Relaxed structures from a DFT study of Ta on Hf's site in free-standing monolayer 1T-HfSe2

They can include metastable forms and reference structures, such as a clean host or a free molecule. Learned potentials proposed many of the starting structures, and made any amorphous part.

A slab (Hf35Se72Ta, charge -1), relaxed in r2SCAN+rVV10:
108
Lattice="22.5286 0 0 -11.2643 19.5103 0 0 0 19" pbc="T T F"
Se 1.804 1.065 7.937
Se 5.604 1.077 7.941
Se 9.379 1.082 7.949
Se 13.152 1.08 7.948
Se 16.923 1.073 7.944
Se 20.721 1.059 7.925
Se 0 4.327 7.909
Se 3.745 4.327 7.936
Se 7.5 4.331 7.948
Se 15.03 4.328 7.942
Se 18.785 4.324 7.932
Se -1.877 7.583 7.936
Se 1.88 7.584 7.941
Se 16.897 7.583 7.94
Se -3.758 10.842 7.937
Se 0.002 10.843 7.941
Se 3.76 10.843 7.95
Se 15.012 10.846 7.947
Se -5.643 14.103 7.947
Se -1.879 14.1 7.943
Se 1.883 14.1 7.95
Se 13.131 14.115 7.949
Se -3.769 17.346 7.946
Se 0.002 17.345 7.945
Se 7.531 17.348 7.933
Se -7.536 17.353 7.927
Se 11.265 4.334 7.952
Se 5.633 7.586 7.951
Se 9.387 7.587 7.959
Se 13.14 7.585 7.954
Se 7.514 10.846 7.959
Se 11.262 10.849 7.957
Se 5.642 14.101 7.959
Se 9.393 14.111 7.957
Se 3.769 17.345 7.953
Se 11.256 17.416 7.973
Ta 0.001 -0.002 9.501
Hf 7.476 0.001 9.502
Hf 11.264 0 9.506
Hf 15.052 0 9.506
Hf 18.84 0.003 9.5
Hf 1.875 3.239 9.484
Hf 5.61 3.224 9.496
Hf 9.381 3.235 9.5
Hf 13.149 3.235 9.499
Hf 16.919 3.227 9.491
Hf 20.657 3.231 9.479
Hf -3.75 6.492 9.491
Hf -0.001 6.481 9.485
Hf 3.753 6.495 9.498
Hf 7.507 6.488 9.511
Hf 11.267 6.492 9.508
Hf 15.024 6.491 9.502
Hf -5.631 9.754 9.496
Hf -1.877 9.754 9.491
Hf 1.874 9.755 9.497
Hf 5.632 9.754 9.51
Hf 9.391 9.754 9.516
Hf 13.142 9.756 9.507
Hf -7.512 13.017 9.502
Hf -3.759 13.02 9.494
Hf -0.001 13.018 9.501
Hf 3.757 13.021 9.506
Hf 7.511 13.013 9.515
Hf 11.266 13.029 9.518
Hf -9.391 16.277 9.514
Hf -5.654 16.284 9.508
Hf -1.884 16.275 9.508
Hf 1.883 16.275 9.515
Hf 5.654 16.286 9.516
Hf 9.388 16.268 9.521
Hf -7.576 19.507 9.501
Se 0.004 2.094 11.027
Se -1.87 5.395 11.047
Se 1.868 5.398 11.049
Se 16.909 5.408 11.049
Se -3.75 8.664 11.047
Se -0.003 8.659 11.047
Se -1.88 11.923 11.047
Se 3.73 2.159 11.073
Se 7.495 2.163 11.059
Se 11.266 2.166 11.066
Se 15.037 2.166 11.059
Se 18.801 2.159 11.072
Se 5.621 5.407 11.056
Se 9.385 5.411 11.064
Se 13.149 5.412 11.061
Se 3.748 8.663 11.057
Se 7.507 8.668 11.068
Se 11.268 8.669 11.066
Se 15.026 8.668 11.059
Se -5.634 11.927 11.054
Se 1.875 11.922 11.054
Se 5.634 11.927 11.067
Se 9.389 11.928 11.069
Se 13.145 11.927 11.061
Se -7.523 15.185 11.063
Se -3.768 15.179 11.058
Se -0.002 15.176 11.058
Se 3.765 15.181 11.067
Se 7.522 15.185 11.074
Se 11.267 15.184 11.091
Se -5.66 18.433 11.059
Se -1.887 18.428 11.06
Se 1.887 18.43 11.063
Se 5.663 18.437 11.066
Se 9.461 18.446 11.065
Se -9.458 18.451 11.074

A slab (Hf35Se72Ta, charge -1, net moment 2 μB), relaxed in HSE06:
108
Lattice="22.623 0 0 -11.3115 19.5921 0 0 0 19" pbc="T T F"
Se 1.833 1.08 7.93
Se 9.416 1.084 7.946
Se 13.203 1.082 7.94
Se 16.991 1.075 7.925
Se 20.776 1.063 7.878
Se 0.015 4.341 7.919
Se 3.763 4.345 7.938
Se 15.093 4.348 7.931
Se 18.876 4.34 7.922
Se 7.536 4.351 7.945
Se 11.314 4.352 7.942
Se -1.879 7.614 7.93
Se 1.885 7.613 7.938
Se 5.657 7.616 7.943
Se 9.428 7.62 7.949
Se 13.2 7.62 7.943
Se 16.975 7.618 7.938
Se -3.774 10.891 7.939
Se -0.006 10.885 7.936
Se 3.772 10.884 7.939
Se 7.545 10.888 7.946
Se 11.312 10.892 7.947
Se 15.08 10.897 7.948
Se -5.67 14.171 7.95
Se -1.897 14.157 7.944
Se 1.883 14.155 7.938
Se 5.661 14.153 7.943
Se 9.43 14.162 7.943
Se -3.796 17.416 7.949
Se -0.006 17.414 7.94
Se 3.779 17.412 7.935
Se 7.559 17.406 7.925
Se 11.29 17.465 7.931
Se 5.624 1.081 7.954
Se 13.186 14.182 7.958
Se -7.58 17.435 7.954
Hf 3.658 0.002 9.525
Hf 7.493 -0.002 9.503
Hf 11.311 0 9.496
Hf 15.13 0.003 9.489
Hf -1.824 3.17 9.466
Hf 1.874 3.249 9.495
Hf 5.641 3.242 9.494
Hf 17.009 3.242 9.463
Hf 9.425 3.251 9.492
Hf 13.215 3.252 9.487
Hf -0.013 6.508 9.495
Hf 3.766 6.522 9.495
Hf 7.542 6.521 9.503
Hf 11.322 6.525 9.5
Hf 15.103 6.522 9.486
Hf 18.874 6.488 9.486
Hf -5.656 9.797 9.495
Hf -1.898 9.788 9.498
Hf 1.876 9.792 9.489
Hf 5.655 9.795 9.497
Hf 9.436 9.8 9.505
Hf 13.209 9.805 9.494
Hf -7.563 13.106 9.505
Hf -3.792 13.071 9.505
Hf -0.011 13.067 9.492
Hf 3.769 13.071 9.491
Hf 7.545 13.068 9.5
Hf 11.324 13.085 9.499
Hf -1.904 16.34 9.504
Hf 1.885 16.341 9.501
Hf 9.432 16.341 9.502
Hf -5.698 16.351 9.527
Hf 5.668 16.35 9.501
Hf 13.136 16.423 9.529
Ta -11.307 19.585 9.495
Hf 7.654 19.589 9.47
Se 15.108 2.177 11.042
Se 18.89 2.157 11.038
Se -1.875 5.411 11.034
Se 13.209 5.436 11.047
Se 16.981 5.421 11.041
Se -3.769 8.695 11.043
Se -0.001 8.701 11.046
Se 3.766 8.705 11.049
Se -1.889 11.973 11.048
Se 1.882 11.973 11.044
Se -0.003 15.241 11.049
Se 3.775 15.241 11.05
Se 1.895 18.509 11.046
Se 5.686 18.511 11.04
Se 0.02 2.123 11.059
Se 3.752 2.185 11.069
Se 7.533 2.18 11.059
Se 11.318 2.178 11.052
Se 1.88 5.431 11.052
Se 5.651 5.439 11.052
Se 9.429 5.437 11.054
Se 7.54 8.708 11.055
Se 11.318 8.707 11.056
Se 15.085 8.702 11.052
Se -5.663 11.975 11.053
Se 5.655 11.977 11.052
Se 9.427 11.979 11.056
Se 13.191 11.978 11.062
Se -3.782 15.245 11.06
Se 7.548 15.249 11.059
Se -7.563 15.252 11.07
Se 11.297 15.25 11.075
Se -9.461 18.526 11.122
Se -5.679 18.517 11.067
Se -1.892 18.51 11.052
Se 9.48 18.514 11.064

A slab (Hf35Se72Ta, charge -2, net moment 3 μB), relaxed in r2SCAN+rVV10:
108
Lattice="22.5286 0 0 -11.2643 19.5103 0 0 0 19" pbc="T T F"
Se 1.834 1.057 7.907
Se 5.608 1.073 7.938
Se 9.381 1.077 7.946
Se 13.151 1.077 7.949
Se 16.922 1.073 7.944
Se 20.694 1.057 7.909
Se 0 4.311 7.93
Se 3.736 4.318 7.938
Se 7.5 4.329 7.939
Se 11.266 4.332 7.944
Se 15.031 4.328 7.942
Se 18.794 4.317 7.94
Se -1.869 7.576 7.948
Se 1.87 7.577 7.948
Se 5.625 7.584 7.946
Se 9.386 7.589 7.944
Se 13.145 7.588 7.944
Se 16.906 7.582 7.946
Se -3.751 10.839 7.95
Se 7.51 10.848 7.95
Se 15.021 10.847 7.946
Se 11.265 10.851 7.943
Se -5.637 14.101 7.948
Se 9.392 14.114 7.943
Se 13.137 14.115 7.941
Se -3.767 17.339 7.947
Se -7.529 17.352 7.93
Se 7.53 17.353 7.935
Se 11.265 17.39 7.908
Se 0.001 10.834 7.957
Se 3.753 10.841 7.953
Se -1.879 14.091 7.956
Se 1.883 14.092 7.96
Se 5.639 14.102 7.954
Se 0.002 17.338 7.952
Se 3.77 17.339 7.954
Ta 0.001 -0.002 9.5
Hf 3.665 -0.002 9.499
Hf 7.465 -0.001 9.499
Hf 11.265 -0.001 9.502
Hf 15.064 -0.001 9.505
Hf 18.866 -0.001 9.504
Hf -1.831 3.171 9.5
Hf 1.833 3.172 9.497
Hf 5.594 3.228 9.483
Hf 9.375 3.24 9.49
Hf 13.156 3.24 9.493
Hf 16.936 3.229 9.487
Hf -3.731 6.463 9.5
Hf 0.001 6.457 9.514
Hf 3.734 6.464 9.5
Hf 7.494 6.496 9.491
Hf 11.266 6.503 9.494
Hf 15.036 6.497 9.491
Hf -1.88 9.737 9.512
Hf 1.881 9.737 9.513
Hf -5.632 9.755 9.5
Hf 5.634 9.754 9.503
Hf 9.386 9.771 9.494
Hf 13.146 9.772 9.491
Hf -7.532 13.047 9.501
Hf -3.77 13.012 9.511
Hf 0.001 13.006 9.512
Hf 3.772 13.012 9.516
Hf 7.533 13.045 9.506
Hf 11.265 13.051 9.489
Hf -9.432 16.336 9.501
Hf -5.671 16.281 9.513
Hf -1.891 16.268 9.512
Hf 1.891 16.268 9.516
Hf 5.671 16.28 9.521
Hf 9.433 16.336 9.501
Se 9.384 5.416 11.046
Se 13.146 5.417 11.047
Se 11.266 8.674 11.048
Se 0.002 2.117 11.091
Se 3.735 2.155 11.066
Se 7.496 2.168 11.051
Se 11.265 2.17 11.053
Se 15.033 2.169 11.056
Se 18.796 2.156 11.071
Se -1.872 5.392 11.06
Se 1.874 5.391 11.059
Se 5.627 5.405 11.052
Se 16.903 5.407 11.054
Se -3.756 8.66 11.055
Se 0 8.656 11.062
Se 3.757 8.659 11.057
Se 7.513 8.668 11.054
Se 15.018 8.669 11.052
Se -5.64 11.925 11.055
Se -1.88 11.92 11.06
Se 1.88 11.919 11.062
Se 5.642 11.925 11.06
Se 9.397 11.932 11.057
Se 13.135 11.932 11.055
Se -7.528 15.191 11.061
Se -3.766 15.18 11.061
Se 0 15.177 11.062
Se 3.767 15.18 11.067
Se 7.532 15.191 11.065
Se 11.266 15.197 11.071
Se -5.656 18.434 11.059
Se -1.885 18.431 11.056
Se 1.885 18.432 11.059
Se 5.659 18.435 11.065
Se -9.428 18.45 11.092
Se 9.433 18.451 11.093

A slab (Hf35Se72Ta, charge -2, net moment 1 μB), relaxed in r2SCAN+rVV10:
108
Lattice="22.5286 0 0 -11.2643 19.5103 0 0 0 19" pbc="T T F"
Se 1.823 1.058 7.924
Se 5.605 1.075 7.945
Se 9.379 1.078 7.946
Se 13.15 1.078 7.945
Se 16.92 1.074 7.934
Se 20.698 1.056 7.901
Se 0.008 4.314 7.924
Se 3.741 4.319 7.936
Se 7.501 4.329 7.941
Se 11.266 4.332 7.943
Se 15.031 4.328 7.938
Se 18.793 4.32 7.932
Se -1.87 7.579 7.94
Se 1.875 7.578 7.942
Se 5.629 7.582 7.942
Se 9.387 7.588 7.945
Se 13.145 7.587 7.943
Se 16.905 7.583 7.943
Se -3.753 10.841 7.946
Se 0 10.836 7.949
Se 3.756 10.839 7.945
Se 7.513 10.845 7.944
Se 11.265 10.849 7.943
Se 15.02 10.849 7.946
Se -5.64 14.104 7.948
Se 5.639 14.098 7.946
Se 9.394 14.109 7.939
Se 13.135 14.118 7.946
Se -3.77 17.341 7.948
Se 0 17.34 7.948
Se 3.767 17.34 7.944
Se 7.531 17.345 7.926
Se -7.535 17.356 7.94
Se 11.259 17.399 7.924
Se -1.882 14.093 7.952
Se 1.88 14.093 7.951
Hf 3.669 0 9.512
Hf 7.466 0 9.501
Hf 11.264 -0.001 9.5
Hf 15.062 0 9.5
Hf 18.859 -0.001 9.486
Hf -1.832 3.177 9.484
Hf 1.855 3.209 9.498
Hf 5.603 3.231 9.49
Hf 9.376 3.241 9.492
Hf 13.155 3.24 9.492
Hf 16.934 3.231 9.482
Hf -3.732 6.466 9.496
Hf -0.002 6.467 9.504
Hf 3.742 6.479 9.498
Hf 7.498 6.498 9.495
Hf 11.266 6.503 9.494
Hf 15.036 6.498 9.49
Hf -1.881 9.74 9.507
Hf 1.879 9.741 9.503
Hf -5.632 9.756 9.499
Hf 5.633 9.755 9.5
Hf 9.386 9.768 9.497
Hf 13.146 9.771 9.492
Hf -7.531 13.046 9.502
Hf -3.771 13.013 9.509
Hf -0.001 13.007 9.506
Hf 3.767 13.011 9.506
Hf 7.524 13.03 9.501
Hf 11.267 13.043 9.494
Hf -5.671 16.281 9.517
Hf -1.892 16.269 9.509
Hf 1.887 16.268 9.51
Hf 5.66 16.278 9.508
Hf 9.409 16.3 9.5
Hf 13.097 16.331 9.512
Ta -11.26 19.507 9.498
Se 9.385 5.417 11.05
Se 13.147 5.417 11.047
Se 0.007 2.109 11.071
Se 3.734 2.164 11.072
Se 7.497 2.169 11.057
Se 11.265 2.17 11.053
Se 15.035 2.169 11.052
Se 18.802 2.152 11.058
Se -1.87 5.391 11.051
Se 1.871 5.399 11.059
Se 5.625 5.411 11.054
Se 16.905 5.406 11.051
Se -3.755 8.661 11.053
Se 0 8.659 11.056
Se 3.752 8.664 11.055
Se 7.509 8.67 11.056
Se 11.266 8.674 11.051
Se 15.019 8.669 11.053
Se -5.64 11.926 11.055
Se -1.881 11.922 11.057
Se 1.878 11.921 11.056
Se 5.637 11.927 11.058
Se 9.391 11.932 11.057
Se 13.135 11.931 11.058
Se -7.529 15.19 11.067
Se -3.766 15.181 11.062
Se -0.001 15.177 11.058
Se 3.765 15.18 11.06
Se 7.525 15.191 11.063
Se 11.258 15.194 11.074
Se -5.656 18.435 11.066
Se -1.885 18.431 11.056
Se 1.885 18.431 11.055
Se 5.661 18.435 11.054
Se -9.432 18.452 11.099
Se 9.444 18.451 11.072

A slab (Hf35Se72Ta, charge -2, net moment 3 μB), relaxed in HSE06:
108
Lattice="22.623 0 0 -11.3115 19.5921 0 0 0 19" pbc="T T F"
Se 1.847 1.064 7.889
Se 5.629 1.081 7.946
Se 16.994 1.08 7.941
Se 20.777 1.064 7.89
Se 0.001 4.322 7.922
Se 3.752 4.334 7.942
Se 18.872 4.333 7.937
Se -1.878 7.602 7.934
Se 1.879 7.602 7.937
Se 16.971 7.613 7.947
Se -3.774 10.885 7.935
Se 0.001 10.878 7.933
Se 3.774 10.885 7.939
Se -5.669 14.167 7.941
Se -1.892 14.156 7.937
Se 1.893 14.155 7.938
Se 5.668 14.166 7.944
Se 9.433 14.177 7.946
Se 13.188 14.178 7.945
Se -7.568 17.43 7.929
Se -3.79 17.419 7.945
Se 0 17.419 7.943
Se 3.789 17.417 7.943
Se 7.567 17.429 7.928
Se 11.311 17.459 7.891
Se 9.417 1.088 7.957
Se 13.204 1.087 7.955
Se 7.532 4.349 7.956
Se 15.089 4.349 7.951
Se 11.31 4.354 7.964
Se 5.652 7.613 7.953
Se 9.426 7.621 7.964
Se 13.195 7.62 7.961
Se 7.545 10.894 7.955
Se 11.31 10.897 7.955
Se 15.076 10.894 7.951
Hf 3.645 0 9.502
Hf 7.485 0.001 9.505
Hf 11.311 0.001 9.505
Hf 15.138 0.001 9.501
Hf 18.977 0.001 9.497
Hf -1.824 3.157 9.494
Hf 1.823 3.158 9.498
Hf 5.607 3.238 9.491
Hf 17.014 3.239 9.484
Hf 9.41 3.254 9.508
Hf 13.212 3.254 9.506
Hf -3.743 6.483 9.493
Hf -0.001 6.476 9.504
Hf 3.743 6.483 9.499
Hf 7.522 6.524 9.507
Hf 11.311 6.532 9.518
Hf 15.1 6.524 9.501
Hf -5.657 9.797 9.496
Hf -1.888 9.777 9.491
Hf 1.888 9.777 9.494
Hf 5.656 9.797 9.503
Hf 9.424 9.816 9.508
Hf 13.199 9.817 9.505
Hf -7.57 13.111 9.501
Hf -3.79 13.069 9.496
Hf 0 13.062 9.485
Hf 3.789 13.069 9.498
Hf 7.569 13.11 9.504
Hf 11.311 13.118 9.492
Hf -1.902 16.339 9.5
Hf 1.901 16.34 9.5
Hf -9.49 16.435 9.502
Hf -5.704 16.354 9.513
Hf 5.703 16.355 9.513
Hf 9.488 16.435 9.501
Ta -11.309 19.587 9.498
Se -1.879 5.415 11.049
Se -3.767 8.699 11.043
Se -0.001 8.695 11.042
Se 3.765 8.699 11.048
Se -5.661 11.979 11.047
Se -1.886 11.971 11.037
Se 1.885 11.972 11.039
Se -3.781 15.243 11.049
Se 0 15.238 11.042
Se -0.001 2.132 11.102
Se 3.741 2.163 11.072
Se 7.521 2.176 11.063
Se 11.312 2.176 11.065
Se 15.103 2.176 11.059
Se 18.88 2.163 11.067
Se 1.876 5.414 11.052
Se 5.642 5.428 11.061
Se 9.419 5.44 11.068
Se 13.205 5.44 11.065
Se 16.98 5.427 11.054
Se 7.538 8.71 11.065
Se 11.312 8.717 11.067
Se 15.086 8.709 11.06
Se 5.66 11.981 11.051
Se 9.434 11.992 11.063
Se 13.19 11.991 11.061
Se 3.781 15.244 11.05
Se -7.562 15.259 11.058
Se 7.562 15.26 11.059
Se 11.311 15.27 11.075
Se -9.468 18.527 11.111
Se -5.686 18.512 11.059
Se -1.895 18.505 11.053
Se 1.895 18.505 11.052
Se 5.685 18.513 11.057
Se 9.465 18.529 11.108

A slab (Hf35Se72Ta, charge +1), relaxed in rev-vdW-DF2:
108
Lattice="22.4991 0 0 -11.2495 19.4848 0 0 0 19" pbc="T T F"
Se 1.802 1.043 7.949
Se 20.679 1.045 7.946
Se 5.605 1.097 7.912
Se 9.362 1.093 7.931
Se 13.12 1.092 7.931
Se 16.878 1.084 7.917
Se 0.011 4.305 7.915
Se 3.743 4.318 7.929
Se 7.499 4.33 7.944
Se 11.249 4.336 7.947
Se 15.001 4.327 7.937
Se 18.752 4.324 7.917
Se -1.878 7.566 7.91
Se 1.872 7.57 7.913
Se 5.63 7.577 7.931
Se 9.372 7.579 7.948
Se 13.12 7.576 7.945
Se 16.862 7.578 7.925
Se -3.756 10.817 7.909
Se -0.001 10.826 7.903
Se 3.756 10.822 7.915
Se 7.511 10.832 7.932
Se 11.248 10.826 7.946
Se 14.981 10.834 7.926
Se -5.638 14.069 7.91
Se -1.881 14.079 7.901
Se 1.876 14.079 7.906
Se 5.63 14.077 7.917
Se 9.389 14.092 7.934
Se 13.096 14.087 7.92
Se -7.516 17.32 7.915
Se -3.751 17.337 7.911
Se 0.004 17.331 7.915
Se 3.757 17.334 7.915
Se 7.525 17.313 7.922
Se 11.25 17.401 7.937
Hf 3.803 0.022 9.465
Hf 7.533 -0.001 9.505
Hf 11.267 0.007 9.501
Hf 15.013 -0.001 9.506
Hf 18.76 0.022 9.47
Hf 13.122 3.248 9.519
Hf 20.632 3.224 9.48
Hf 1.857 3.262 9.517
Hf 5.622 3.266 9.518
Hf 9.367 3.255 9.522
Hf 16.866 3.256 9.504
Hf -3.737 6.474 9.494
Hf -0.008 6.505 9.482
Hf 3.747 6.491 9.489
Hf 7.505 6.504 9.521
Hf 11.256 6.488 9.527
Hf 14.999 6.501 9.514
Hf -5.613 9.72 9.494
Hf -1.881 9.747 9.479
Hf 1.873 9.743 9.481
Hf 5.61 9.737 9.501
Hf 9.376 9.736 9.524
Hf 13.115 9.741 9.522
Hf -7.478 12.953 9.498
Hf -3.744 12.996 9.474
Hf 0.006 12.981 9.475
Hf 3.749 12.999 9.482
Hf 7.487 12.968 9.493
Hf 11.242 12.985 9.528
Hf -5.621 16.241 9.467
Hf -1.873 16.231 9.478
Hf 1.864 16.237 9.485
Hf 5.611 16.248 9.483
Hf 9.336 16.212 9.524
Hf 13.152 16.178 9.49
Ta -11.173 19.389 9.511
Se -0.001 2.1 11.037
Se 9.436 18.444 11.042
Se 3.74 2.139 11.071
Se 18.77 2.148 11.067
Se 7.492 2.16 11.083
Se 11.252 2.158 11.087
Se 15.012 2.164 11.082
Se -1.874 5.4 11.062
Se 1.864 5.405 11.073
Se 5.604 5.414 11.085
Se 9.368 5.413 11.098
Se 13.126 5.414 11.095
Se 16.886 5.406 11.078
Se -3.747 8.667 11.064
Se -0.002 8.653 11.055
Se 3.741 8.664 11.068
Se 7.488 8.664 11.089
Se 11.249 8.668 11.099
Se 15.01 8.661 11.083
Se -5.627 11.926 11.067
Se -1.876 11.908 11.052
Se 1.868 11.91 11.055
Se 5.622 11.922 11.071
Se 9.361 11.92 11.088
Se 13.132 11.917 11.085
Se -7.505 15.186 11.07
Se -3.754 15.156 11.051
Se -0.002 15.157 11.056
Se 3.754 15.158 11.06
Se 7.502 15.179 11.083
Se 11.261 15.171 11.078
Se -9.439 18.439 11.067
Se -5.657 18.397 11.062
Se -1.891 18.396 11.071
Se 1.872 18.398 11.071
Se 5.639 18.407 11.065

A slab (Hf35Se72Ta, net moment 1 μB), relaxed in rev-vdW-DF2:
108
Lattice="22.4991 0 0 -11.2495 19.4848 0 0 0 19" pbc="T T F"
Se 1.812 1.046 7.943
Se 20.687 1.045 7.938
Se 5.603 1.079 7.926
Se 9.367 1.084 7.928
Se 13.131 1.085 7.927
Se 16.894 1.081 7.925
Se -0.001 4.312 7.913
Se 3.736 4.312 7.927
Se 7.491 4.324 7.934
Se 11.249 4.329 7.935
Se 15.006 4.325 7.931
Se 18.761 4.315 7.925
Se -1.875 7.568 7.923
Se 1.874 7.567 7.923
Se 5.623 7.57 7.928
Se 9.373 7.577 7.935
Se 13.123 7.576 7.932
Se 16.876 7.571 7.926
Se -3.753 10.823 7.92
Se -0.002 10.821 7.917
Se 3.754 10.822 7.919
Se 7.505 10.829 7.927
Se 11.249 10.833 7.931
Se 14.995 10.829 7.926
Se -5.633 14.077 7.923
Se -1.879 14.072 7.918
Se 1.877 14.074 7.916
Se 5.634 14.077 7.921
Se 9.383 14.09 7.924
Se 13.117 14.09 7.925
Se -7.516 17.328 7.913
Se -3.759 17.324 7.923
Se 0 17.324 7.919
Se 3.759 17.325 7.921
Se 7.517 17.33 7.912
Se 11.249 17.392 7.937
Ta 0.001 -0.001 9.502
Hf 7.498 -0.001 9.5
Hf 11.25 0 9.499
Hf 15.002 0.001 9.498
Hf 18.755 0.003 9.499
Hf -1.87 3.238 9.499
Hf 1.87 3.243 9.501
Hf 5.615 3.242 9.509
Hf 9.373 3.248 9.508
Hf 13.128 3.249 9.508
Hf 16.886 3.243 9.504
Hf -3.746 6.489 9.5
Hf -0.002 6.482 9.496
Hf 3.748 6.493 9.5
Hf 7.5 6.493 9.508
Hf 11.253 6.496 9.507
Hf 15.005 6.495 9.503
Hf -5.625 9.742 9.499
Hf -1.878 9.738 9.495
Hf 1.871 9.74 9.49
Hf 5.624 9.742 9.498
Hf 9.378 9.745 9.507
Hf 13.128 9.747 9.503
Hf -7.503 12.996 9.5
Hf -3.755 12.989 9.495
Hf -0.003 12.988 9.491
Hf 3.75 12.991 9.489
Hf 7.501 12.991 9.498
Hf 11.253 13.002 9.503
Hf -9.381 16.247 9.5
Hf -5.637 16.241 9.496
Hf -1.879 16.235 9.49
Hf 1.876 16.237 9.49
Hf 5.635 16.243 9.49
Hf 9.379 16.24 9.498
Hf -7.504 19.483 9.5
Se 0.001 2.093 11.063
Se 3.733 2.155 11.087
Se 7.492 2.159 11.077
Se 11.25 2.16 11.079
Se 15.009 2.161 11.075
Se 18.765 2.158 11.088
Se -1.868 5.395 11.075
Se 1.867 5.395 11.074
Se 5.616 5.408 11.077
Se 9.372 5.411 11.081
Se 13.128 5.412 11.081
Se 16.882 5.408 11.076
Se -3.745 8.656 11.073
Se 0.001 8.652 11.068
Se 3.745 8.656 11.071
Se 7.496 8.662 11.078
Se 11.251 8.663 11.08
Se 15.003 8.662 11.079
Se -5.626 11.913 11.072
Se -1.874 11.908 11.066
Se 1.876 11.907 11.063
Se 5.626 11.914 11.07
Se 9.376 11.917 11.075
Se 13.124 11.916 11.076
Se -7.511 15.17 11.075
Se -3.756 15.16 11.068
Se 0.001 15.156 11.063
Se 3.759 15.159 11.064
Se 7.513 15.172 11.072
Se 11.251 15.172 11.087
Se -9.436 18.439 11.064
Se -5.645 18.404 11.074
Se -1.881 18.4 11.071
Se 1.882 18.4 11.07
Se 5.646 18.405 11.072
Se 9.436 18.437 11.058

A slab (Hf35Se72Ta, charge -1, net moment 2 μB), relaxed in rev-vdW-DF2:
108
Lattice="22.4991 0 0 -11.2495 19.4848 0 0 0 19" pbc="T T F"
Se 1.814 1.045 7.924
Se 5.602 1.078 7.931
Se 9.366 1.08 7.927
Se 13.13 1.081 7.925
Se 16.896 1.077 7.915
Se 20.676 1.051 7.922
Se 0.004 4.31 7.908
Se 3.734 4.313 7.923
Se 7.488 4.326 7.93
Se 11.248 4.329 7.928
Se 15.007 4.325 7.923
Se 18.765 4.313 7.914
Se -1.872 7.569 7.92
Se 1.872 7.569 7.926
Se 5.621 7.571 7.928
Se 9.375 7.578 7.933
Se 13.125 7.58 7.928
Se 16.878 7.574 7.924
Se -3.752 10.827 7.925
Se -0.004 10.823 7.924
Se 3.752 10.824 7.925
Se 7.504 10.831 7.929
Se 11.247 10.837 7.931
Se 14.997 10.834 7.928
Se -5.634 14.082 7.928
Se -1.883 14.076 7.929
Se 1.875 14.077 7.925
Se 5.631 14.078 7.927
Se 9.382 14.095 7.925
Se 13.116 14.095 7.933
Se -7.522 17.331 7.92
Se -3.763 17.322 7.928
Se -0.002 17.321 7.926
Se 3.758 17.322 7.922
Se 7.519 17.325 7.91
Se 11.25 17.391 7.922
Hf 3.709 0.003 9.508
Hf 11.25 0 9.5
Hf 15.021 0.005 9.497
Hf -1.846 3.213 9.491
Hf 1.865 3.228 9.498
Hf 5.612 3.23 9.503
Hf 9.374 3.237 9.498
Hf 13.138 3.24 9.494
Hf 16.905 3.232 9.491
Hf -0.007 6.476 9.497
Hf 3.743 6.483 9.5
Hf 7.499 6.487 9.503
Hf 11.256 6.492 9.502
Hf 15.013 6.487 9.493
Hf 18.757 6.472 9.493
Hf -5.625 9.742 9.5
Hf -1.885 9.736 9.501
Hf 1.869 9.738 9.495
Hf 5.624 9.742 9.5
Hf 9.381 9.746 9.506
Hf 13.134 9.749 9.499
Hf -7.506 13.013 9.506
Hf -3.763 12.998 9.507
Hf -0.006 12.993 9.499
Hf 3.75 12.997 9.496
Hf 7.505 13.001 9.5
Hf 11.257 13.008 9.505
Hf -1.889 16.245 9.506
Hf 1.875 16.248 9.502
Hf -5.655 16.254 9.509
Hf 5.636 16.255 9.496
Hf 9.382 16.254 9.501
Hf 13.096 16.271 9.51
Hf -3.771 19.48 9.504
Hf 7.539 19.482 9.492
Ta 11.248 19.482 9.5
Se 0 2.094 11.078
Se 3.73 2.159 11.09
Se 7.491 2.163 11.078
Se 11.251 2.164 11.074
Se 15.013 2.163 11.073
Se 18.771 2.153 11.08
Se -1.867 5.39 11.068
Se 1.868 5.39 11.075
Se 5.619 5.406 11.073
Se 9.375 5.408 11.075
Se 13.132 5.409 11.071
Se 16.884 5.403 11.072
Se 0.002 8.648 11.069
Se -3.748 8.65 11.072
Se 3.746 8.654 11.071
Se 7.498 8.661 11.075
Se 11.254 8.661 11.076
Se 15.002 8.658 11.075
Se -5.629 11.911 11.076
Se -1.875 11.905 11.072
Se 1.875 11.907 11.067
Se 5.628 11.914 11.072
Se 9.377 11.916 11.075
Se 13.122 11.915 11.08
Se -7.515 15.172 11.087
Se -3.758 15.159 11.077
Se 0.001 15.156 11.072
Se 3.762 15.159 11.07
Se 7.516 15.173 11.076
Se 11.245 15.174 11.092
Se -9.426 18.434 11.079
Se -5.647 18.408 11.085
Se -1.881 18.404 11.076
Se 1.883 18.405 11.073
Se 5.647 18.406 11.069
Se 9.436 18.44 11.076
